Computed properties of LaScOS2 (P4/nmm)

LaScOS2 was built from LaInOSe2 (P4/nmm; itself a constructed crystal) by replacing In by Sc, then replacing Se by S.

How was it computed?
We optimised the atoms and lattice with plane-wave r2SCAN in VASP, keeping the symmetry. We then ran the hybrid HSE06 (VASP) on the result. For comparison we relaxed it with PBEsol (VASP).

Computing times, on virtual CPUs of a shared Intel Xeon server
Method | k-points | One run
r2SCAN (VASP) | 8×8×2 | 26 min on 2 CPUs
PBEsol (VASP) | 8×8×2 | 5 min on 1 CPU
TASK (VASP) | 8×8×2 | 44 min on 1 CPU
HSE06 (VASP) | 4×4×1 | 3.8 min on 8 CPUs
revPBE0 (VASP) | 4×4×1 | 3.6 min on 6 CPUs
One run is the wall time to compute the 10-atom cell from scratch, at fixed geometry with those k-points, plus any analysis of its bands, orbitals and charges, which differs between methods.

The formation energy's elemental references include the S8 molecule. Optical values are for the mean permittivity over polarisations, from direct transitions, broadened by 0.1 eV or more, and lack excitons, local fields and phonons. They have a k-mesh of their own (12×12×4), which can leave them a few per cent off. For HSE06 they come from the transitions of r2SCAN, all moved by the difference between the direct gaps, which can jump by a few tenths of an eV where that gap changes its k-point or its bands. The onset of absorption is not the band gap. In tests on known crystals, it was typically 23% too low in PBEsol and 8% too low in r2SCAN, but 9% too high with the hybrid HSE06.

Where are the atoms?
The crystal is tetragonal, P4/nmm (No. 129, origin choice 1), with a = 3.899 Å, c = 13.397 Å. Its sites are O 2a (0, 0, 0); S 2c (1/2, 0, 0.4109), 2c (0, 1/2, 0.2142); Sc 2c (0, 1/2, 0.3883); La 2c (1/2, 0, 0.0971).

What does the calculation predict?
Property | Method and value
Band gap (eV) | r2SCAN gives 0.46, HSE06 gives 1.11, PBEsol gives 0.00
Formation energy (eV/atom) | r2SCAN gives −2.781, PBEsol gives −2.524
Volume per atom (Å³) | r2SCAN gives 20.36, PBEsol gives 19.62
Onset of strong absorption (10 per μm), in eV | r2SCAN gives 2.71, HSE06 gives 3.28

In r2SCAN the gap is direct; the valence edge is mainly S p and O p; the conduction edge is mainly Sc d. revPBE0 typically makes a semiconductor's gap 0.6 eV too wide. The hybrid revPBE0 in the program VASP disagrees on the band gap, giving 1.86 eV. Local-orbital vdW-DF2 in the program SIESTA disagrees on the volume per atom, giving 21.95 Å³. WC in the program GPAW has no result, as it didn't converge within the allowed steps.

What is known of its stability?
At 0 K, the machine-learned potential MACE-MPA-0 finds no imaginary vibration in a supercell of 40 atoms.